Relaxed point defects in HgVO3 (P-1)

Each is one defect in a periodic cell, named by the atoms that it adds and removes. Nearby atoms may have rearranged, and its site needn't be the most stable one. Unless it was free, the lattice is the bulk crystal's, which may come from another functional.

One interstitial H atom (HHg12O36V12, charge +1), loosely relaxed in r2SCAN+rVV10:
61
Lattice="3.6521 -9.269 -0.1712 1.7656 5.1401 -8.3866 10.6942 0.1688 -0.1136" pbc="T T T"
H 5.503 0.515 -8.324
O 8.009 -1.736 -7.798
O 11.605 -1.623 -7.794
O 11.666 3.084 -7.768
O 4.484 -1.942 -7.747
O 8.096 3.031 -7.715
O 4.535 3.076 -7.675
O 6.038 0.274 -7.467
O 13.514 -4.143 -7.369
V 6.246 -1.448 -7.412
V 9.83 -1.2 -7.407
V 13.41 -1.216 -7.433
V 9.891 3.509 -7.357
O 9.791 0.417 -7.303
O 13.523 0.396 -7.304
V 2.746 3.441 -7.263
V 6.343 3.517 -7.296
O 6.342 -4.208 -7.237
O 10.021 -4.144 -7.219
O 6.247 -1.801 -5.766
O 13.393 -1.751 -5.793
O 9.738 -1.715 -5.766
O 2.743 2.793 -5.664
O 6.307 2.815 -5.716
O 9.901 2.917 -5.731
Hg 12.223 1.338 -5.051
Hg 12.283 -3.422 -5.046
Hg 5.073 1.242 -4.96
Hg 8.68 1.316 -4.981
Hg 5.152 -3.469 -4.876
Hg 8.714 -3.405 -4.945
Hg 10.997 -0.495 -3.756
Hg 11.012 -5.193 -3.71
Hg 3.852 -0.585 -3.664
Hg 3.916 -5.287 -3.572
Hg 7.464 -5.224 -3.637
Hg 7.446 -0.451 -3.618
O 9.788 -6.787 -2.959
O 13.397 -6.724 -2.98
O 6.23 -6.839 -2.913
O 9.943 -2.169 -2.934
O 6.31 -2.122 -2.903
O 2.768 -2.267 -2.846
O 9.607 0.244 -1.485
V 13.332 -7.421 -1.405
O 6.182 -4.282 -1.391
O 9.886 -4.299 -1.382
O 2.704 0.157 -1.358
V 6.268 -7.5 -1.325
V 9.803 -7.374 -1.334
V 6.281 -2.667 -1.258
V 9.865 -2.68 -1.284
O 6.175 0.28 -1.321
O 2.921 -4.329 -1.158
V 2.746 -2.679 -1.188
O 11.597 -6.894 -0.98
O 4.461 -7.202 -0.896
O 8.025 -6.945 -0.924
O 8.086 -2.249 -0.891
O 11.668 -2.15 -0.901
O 4.522 -2.14 -0.833

One interstitial H atom (HHg12O36V12, charge -1), loosely relaxed in r2SCAN+rVV10:
61
Lattice="3.6521 -9.269 -0.1712 1.7656 5.1401 -8.3866 10.6942 0.1688 -0.1136" pbc="T T T"
H 5.534 -4.106 -8.427
O 8.134 -1.613 -7.814
O 11.698 -1.573 -7.805
O 4.424 2.853 -7.752
O 4.577 -1.559 -7.749
O 11.575 2.867 -7.716
O 7.965 2.988 -7.705
O 6.1 -4.325 -7.581
O 9.796 -4.235 -7.411
O 13.513 -4.244 -7.401
V 6.372 -1.117 -7.391
V 9.919 -1.125 -7.443
V 13.471 -1.022 -7.45
O 9.881 0.495 -7.274
O 13.426 0.596 -7.26
V 2.641 3.215 -7.333
V 6.197 3.412 -7.331
V 9.774 3.408 -7.34
O 6.392 0.493 -7.129
O 13.51 -1.679 -5.853
O 6.425 -1.822 -5.813
O 9.879 -1.72 -5.824
O 2.843 2.92 -5.705
O 6.122 2.922 -5.676
O 9.654 2.894 -5.697
Hg 5.066 -3.342 -5.057
Hg 8.688 -3.331 -5.072
Hg 12.233 -3.256 -5.062
Hg 5.064 1.238 -4.876
Hg 8.648 1.172 -4.913
Hg 12.025 1.5 -4.882
Hg 3.976 -5.378 -3.832
Hg 11.06 -5.16 -3.797
Hg 7.506 -5.108 -3.7
Hg 11.155 -0.662 -3.601
Hg 3.823 -0.58 -3.589
Hg 7.443 -0.62 -3.567
O 6.449 -6.812 -2.967
O 9.955 -6.84 -3.008
O 13.345 -6.753 -3.04
O 6.224 -2.229 -2.851
O 2.734 -2.285 -2.837
O 9.578 -2.135 -2.837
O 9.72 -4.459 -1.543
V 13.474 -7.154 -1.389
O 2.734 -4.538 -1.411
O 6.217 -4.43 -1.381
V 6.334 -7.336 -1.329
V 9.917 -7.328 -1.348
V 9.732 -2.843 -1.29
O 2.617 0.313 -1.284
O 6.305 0.318 -1.271
V 2.663 -2.921 -1.234
V 6.195 -2.808 -1.224
O 9.965 0.466 -1.172
O 8.141 -6.896 -0.954
O 4.561 -6.8 -0.954
O 11.688 -6.784 -0.953
O 11.546 -2.379 -0.983
O 4.43 -2.355 -0.848
O 7.968 -2.353 -0.821

One interstitial H atom (HHg12O36V12, atomic moments summing to 0.9 μB), loosely relaxed in r2SCAN+rVV10:
61
Lattice="3.6521 -9.269 -0.1712 1.7656 5.1401 -8.3866 10.6942 0.1688 -0.1136" pbc="T T T"
H 5.417 0.468 -8.03
O 8.12 -1.705 -7.82
O 11.623 -1.627 -7.84
O 11.659 3.081 -7.767
O 4.427 -1.865 -7.748
O 8.088 2.992 -7.714
O 4.511 3.072 -7.665
O 13.498 -4.176 -7.368
V 9.856 -1.17 -7.417
V 13.4 -1.15 -7.444
O 6.11 0.252 -7.361
V 9.879 3.48 -7.35
O 6.327 -4.138 -7.324
V 6.28 -1.587 -7.35
O 9.85 0.454 -7.279
O 13.459 0.474 -7.282
V 2.729 3.499 -7.288
V 6.333 3.497 -7.301
O 10.038 -4.165 -7.25
O 9.848 -1.73 -5.771
O 13.362 -1.718 -5.809
O 6.325 -1.951 -5.682
O 6.308 2.815 -5.718
O 2.698 2.894 -5.673
O 9.879 2.896 -5.721
Hg 12.249 -3.373 -5.066
Hg 5.092 1.129 -5.118
Hg 12.229 1.386 -5.063
Hg 8.742 -3.384 -4.96
Hg 8.654 1.267 -5.027
Hg 5.135 -3.493 -4.817
Hg 7.514 -5.246 -3.669
Hg 11.025 -5.201 -3.743
Hg 3.833 -0.57 -3.672
Hg 10.994 -0.451 -3.749
Hg 3.849 -5.303 -3.555
Hg 7.409 -0.476 -3.631
O 9.833 -6.816 -3.016
O 13.387 -6.764 -2.978
O 6.271 -6.843 -2.929
O 2.742 -2.243 -2.85
O 6.293 -2.14 -2.871
O 9.918 -2.123 -2.934
V 9.818 -7.368 -1.374
V 13.337 -7.41 -1.377
O 6.194 -4.327 -1.398
O 9.933 -4.279 -1.415
O 9.61 0.251 -1.423
V 6.293 -7.469 -1.319
V 9.859 -2.66 -1.294
O 2.759 0.183 -1.323
O 6.182 0.278 -1.329
O 2.77 -4.328 -1.189
V 2.714 -2.691 -1.194
V 6.269 -2.715 -1.242
O 8.071 -6.882 -0.983
O 11.596 -6.858 -1.007
O 4.479 -7.212 -0.89
O 8.078 -2.281 -0.883
O 11.642 -2.081 -0.911
O 4.504 -2.209 -0.821

One interstitial H atom (HHg12O36V12, charge +1), loosely relaxed in HSE06:
61
Lattice="3.6521 -9.269 -0.1712 1.7656 5.1401 -8.3866 10.6942 0.1688 -0.1136" pbc="T T T"
H 5.508 0.522 -8.315
O 4.486 -1.939 -7.758
O 8.002 -1.728 -7.81
O 11.604 -1.617 -7.805
O 11.666 3.088 -7.781
O 8.096 3.036 -7.728
O 4.537 3.087 -7.687
O 6.035 0.247 -7.465
O 13.511 -4.186 -7.372
V 6.242 -1.454 -7.423
V 9.827 -1.216 -7.411
V 13.407 -1.23 -7.435
V 9.89 3.491 -7.362
O 9.784 0.377 -7.307
O 13.517 0.357 -7.306
V 2.745 3.424 -7.271
V 6.344 3.505 -7.297
O 6.34 -4.25 -7.24
O 10.018 -4.182 -7.22
O 6.24 -1.834 -5.803
O 13.389 -1.78 -5.818
O 9.736 -1.745 -5.792
O 9.893 2.888 -5.759
O 2.739 2.765 -5.695
O 6.305 2.789 -5.742
Hg 12.23 1.335 -5.052
Hg 12.29 -3.428 -5.046
Hg 5.086 1.237 -4.961
Hg 8.688 1.311 -4.986
Hg 5.163 -3.479 -4.878
Hg 8.725 -3.412 -4.944
Hg 10.985 -0.492 -3.754
Hg 11.006 -5.185 -3.706
Hg 3.841 -0.581 -3.662
Hg 3.905 -5.28 -3.572
Hg 7.46 -5.217 -3.638
Hg 7.435 -0.45 -3.617
O 13.397 -6.696 -2.953
O 6.238 -6.81 -2.888
O 9.796 -6.757 -2.932
O 6.315 -2.099 -2.878
O 9.942 -2.142 -2.909
O 2.773 -2.239 -2.816
O 9.614 0.283 -1.484
V 13.331 -7.408 -1.403
O 9.895 -4.259 -1.378
O 6.19 -4.245 -1.387
O 2.702 0.201 -1.356
V 6.266 -7.481 -1.322
V 9.801 -7.356 -1.329
V 6.283 -2.654 -1.254
V 9.867 -2.664 -1.281
O 6.177 0.323 -1.317
O 2.924 -4.295 -1.152
V 2.751 -2.671 -1.18
O 11.597 -6.903 -0.965
O 4.458 -7.209 -0.885
O 8.022 -6.951 -0.912
O 8.087 -2.255 -0.88
O 11.672 -2.158 -0.891
O 4.523 -2.142 -0.82

One interstitial H atom (HHg12O36V12, atomic moments summing to 1 μB), loosely relaxed in HSE06:
61
Lattice="3.6521 -9.269 -0.1712 1.7656 5.1401 -8.3866 10.6942 0.1688 -0.1136" pbc="T T T"
H 5.409 0.468 -7.986
O 4.429 -1.862 -7.757
O 8.113 -1.702 -7.827
O 11.618 -1.622 -7.846
O 11.654 3.095 -7.783
O 8.086 3.004 -7.727
O 4.51 3.063 -7.685
V 13.402 -1.177 -7.455
O 13.487 -4.21 -7.362
V 6.282 -1.598 -7.351
V 9.854 -1.194 -7.426
V 9.876 3.468 -7.358
O 6.341 -4.203 -7.324
O 10.017 -4.213 -7.256
O 6.1 0.234 -7.333
O 9.838 0.404 -7.281
O 13.461 0.421 -7.295
V 2.732 3.464 -7.296
V 6.327 3.472 -7.31
O 9.823 -1.76 -5.802
O 13.355 -1.747 -5.838
O 9.873 2.866 -5.753
O 6.306 -1.985 -5.696
O 6.298 2.791 -5.745
O 2.695 2.852 -5.7
Hg 12.271 -3.39 -5.063
Hg 5.12 1.111 -5.113
Hg 12.241 1.376 -5.061
Hg 8.743 -3.394 -4.963
Hg 8.662 1.271 -5.014
Hg 5.128 -3.5 -4.803
Hg 10.992 -0.454 -3.764
Hg 7.513 -5.243 -3.674
Hg 11.024 -5.187 -3.74
Hg 3.835 -0.564 -3.669
Hg 3.863 -5.298 -3.554
Hg 7.412 -0.478 -3.628
O 9.834 -6.773 -2.985
O 13.4 -6.737 -2.952
O 6.265 -6.798 -2.9
O 9.902 -2.078 -2.917
O 2.751 -2.215 -2.831
O 6.305 -2.117 -2.846
V 13.345 -7.39 -1.368
V 9.819 -7.343 -1.366
O 6.218 -4.287 -1.393
O 9.922 -4.221 -1.421
O 9.607 0.296 -1.411
V 6.292 -7.445 -1.313
V 9.856 -2.628 -1.294
O 2.77 0.235 -1.337
O 6.182 0.329 -1.334
O 2.772 -4.293 -1.206
V 2.717 -2.68 -1.195
V 6.273 -2.698 -1.235
O 8.07 -6.884 -0.969
O 11.595 -6.86 -0.995
O 4.485 -7.221 -0.88
O 8.078 -2.272 -0.874
O 11.645 -2.09 -0.913
O 4.506 -2.22 -0.818

One interstitial H atom (HHg12O36V12, charge -1), loosely relaxed in HSE06:
61
Lattice="3.6521 -9.269 -0.1712 1.7656 5.1401 -8.3866 10.6942 0.1688 -0.1136" pbc="T T T"
H 5.534 -4.087 -8.418
O 8.131 -1.601 -7.833
O 11.7 -1.554 -7.813
O 4.578 -1.549 -7.766
O 4.418 2.889 -7.785
O 11.577 2.888 -7.711
O 7.957 3.006 -7.728
O 6.088 -4.314 -7.587
V 13.476 -1.038 -7.453
O 9.795 -4.272 -7.403
O 13.498 -4.275 -7.405
V 6.371 -1.138 -7.4
V 9.922 -1.143 -7.445
V 2.64 3.238 -7.358
O 9.878 0.452 -7.262
V 6.194 3.399 -7.338
V 9.765 3.4 -7.344
O 13.434 0.553 -7.249
O 6.389 0.449 -7.146
O 9.862 -1.758 -5.859
O 13.507 -1.707 -5.881
O 6.413 -1.831 -5.843
O 2.882 2.942 -5.773
O 6.115 2.888 -5.707
O 9.594 2.889 -5.729
Hg 5.065 -3.344 -5.051
Hg 8.7 -3.34 -5.076
Hg 12.263 -3.255 -5.033
Hg 5.07 1.232 -4.884
Hg 8.673 1.157 -4.903
Hg 12.01 1.538 -4.871
Hg 4.006 -5.421 -3.895
Hg 11.045 -5.155 -3.787
Hg 7.495 -5.101 -3.686
Hg 11.166 -0.698 -3.596
Hg 3.791 -0.569 -3.602
Hg 7.451 -0.612 -3.55
O 9.965 -6.817 -2.978
O 13.325 -6.725 -3.009
O 6.49 -6.794 -2.923
O 2.772 -2.281 -2.818
O 6.232 -2.188 -2.818
O 9.543 -2.159 -2.792
O 9.723 -4.439 -1.517
V 13.47 -7.147 -1.39
O 2.736 -4.499 -1.411
O 6.212 -4.388 -1.392
V 6.341 -7.332 -1.317
V 9.92 -7.308 -1.338
V 9.728 -2.844 -1.273
O 2.642 0.339 -1.282
O 6.311 0.362 -1.265
V 2.665 -2.908 -1.236
V 6.193 -2.792 -1.219
O 9.937 0.495 -1.191
O 4.561 -6.827 -0.952
O 11.545 -2.39 -0.979
O 8.148 -6.913 -0.928
O 11.689 -6.793 -0.934
O 4.432 -2.372 -0.83
O 7.965 -2.376 -0.793
